Relaxed surfaces of NbGe2 (P6222)

Miller indices refer to the conventional cell with roughly a = 5.0 Å, c = 6.8 Å. A slab's termination, or an adsorbate's site, needn't be the most stable one. Unless it was free, the lattice is the bulk crystal's, which may come from another functional.

A (11-21) slab (24 Ge and 12 Nb atoms), relaxed in RPBE:
36
Lattice="8.5158 0 0 4.0473 7.4926 0 0 0 22.6945" pbc="T T F"
Ge 10.857 7.398 7.364
Ge 5.224 2.367 7.495
Ge 3.651 0.217 7.674
Ge 1.853 3.012 7.712
Nb 3.865 4.838 7.697
Nb 9.137 5.416 7.929
Ge 6.54 4.621 7.971
Ge 4.935 7.169 8.096
Nb 7.902 2.166 8.334
Ge 3.874 3.088 9.734
Nb 5.374 0.669 9.844
Ge 10.881 5.725 9.843
Nb 2.014 1.162 9.991
Ge 7.547 6.187 10.044
Ge 9.09 3.725 10.192
Ge 6.485 3.102 10.523
Nb 4.953 5.491 10.485
Ge 7.976 0.54 10.576
Ge 9.366 6.447 12.118
Ge 3.772 1.485 12.172
Nb 2.399 3.968 12.21
Ge 6.034 6.981 12.502
Ge 9.07 2.016 12.651
Nb 7.605 4.496 12.704
Nb 6.441 1.305 12.85
Ge 11.939 6.356 12.851
Ge 5.026 3.775 12.96
Nb 7.97 7.286 14.36
Ge 9.447 4.781 14.599
Ge 2.41 2.158 14.723
Nb 0.477 0.251 14.765
Ge 7.658 2.606 15.02
Nb 3.491 4.615 14.998
Ge 6.054 5.517 14.982
Ge 5.019 2.245 15.199
Ge 10.478 7.172 15.33

A (11-21) slab with H added as an adsorbate (24 Ge, 1 H and 12 Nb atoms), relaxed in RPBE with the first 18 atoms held:
37
Lattice="8.5158 0 0 4.0473 7.4926 0 0 0 22.6945" pbc="T T F"
Ge 10.857 7.398 6.114
Ge 5.224 2.367 6.245
Ge 3.651 0.217 6.424
Nb 3.865 4.838 6.447
Ge 1.853 3.012 6.462
Ge 6.54 4.621 6.721
Nb 9.137 5.416 6.679
Ge 4.935 7.169 6.846
Nb 7.902 2.166 7.084
Ge 3.874 3.088 8.484
Nb 5.374 0.669 8.594
Ge 10.881 5.725 8.593
Nb 2.014 1.162 8.741
Ge 7.547 6.187 8.794
Ge 9.09 3.725 8.942
Nb 4.953 5.491 9.235
Ge 7.976 0.54 9.326
Ge 6.485 3.102 9.273
Ge 3.776 1.481 10.92
Nb 2.403 3.953 10.893
Ge 9.371 6.441 10.86
Ge 6.03 6.973 11.258
Ge 9.081 2.016 11.396
Nb 7.598 4.502 11.461
Nb 6.445 1.299 11.597
Ge 11.924 6.341 11.623
Ge 5.005 3.78 11.725
Nb 7.99 7.285 13.105
Ge 9.493 4.788 13.307
Ge 2.429 2.163 13.447
Nb 0.489 0.254 13.512
Ge 7.664 2.621 13.739
Ge 6.073 5.512 13.736
Nb 3.508 4.589 13.907
Ge 5.035 2.236 13.955
Ge 10.487 7.198 14.087
H 2.974 3.936 15.504

A (11-21) slab with H added as an adsorbate (24 Ge, 1 H and 12 Nb atoms), relaxed in RPBE with the first 18 atoms held:
37
Lattice="8.5158 0 0 4.0473 7.4926 0 0 0 22.6945" pbc="T T F"
Ge 10.857 7.398 6.114
Ge 5.224 2.367 6.245
Ge 3.651 0.217 6.424
Nb 3.865 4.838 6.447
Ge 1.853 3.012 6.462
Ge 6.54 4.621 6.721
Nb 9.137 5.416 6.679
Ge 4.935 7.169 6.846
Nb 7.902 2.166 7.084
Ge 3.874 3.088 8.484
Nb 5.374 0.669 8.594
Ge 10.881 5.725 8.593
Nb 2.014 1.162 8.741
Ge 7.547 6.187 8.794
Ge 9.09 3.725 8.942
Nb 4.953 5.491 9.235
Ge 7.976 0.54 9.326
Ge 6.485 3.102 9.273
Ge 3.778 1.495 10.931
Ge 9.362 6.463 10.876
Nb 2.388 3.965 10.953
Ge 6.029 6.972 11.259
Ge 9.072 2.015 11.381
Nb 7.637 4.466 11.407
Nb 6.449 1.333 11.584
Ge 11.932 6.35 11.609
Ge 5.028 3.799 11.704
Nb 7.945 7.3 13.11
Ge 2.396 2.154 13.437
Ge 9.481 4.814 13.367
Nb 0.417 0.154 13.596
Ge 6.187 5.428 13.7
Ge 7.697 2.619 13.77
Nb 3.568 4.668 13.809
Ge 5.016 2.274 13.966
Ge 10.384 7.325 14.092
H 4.071 6.22 14.896
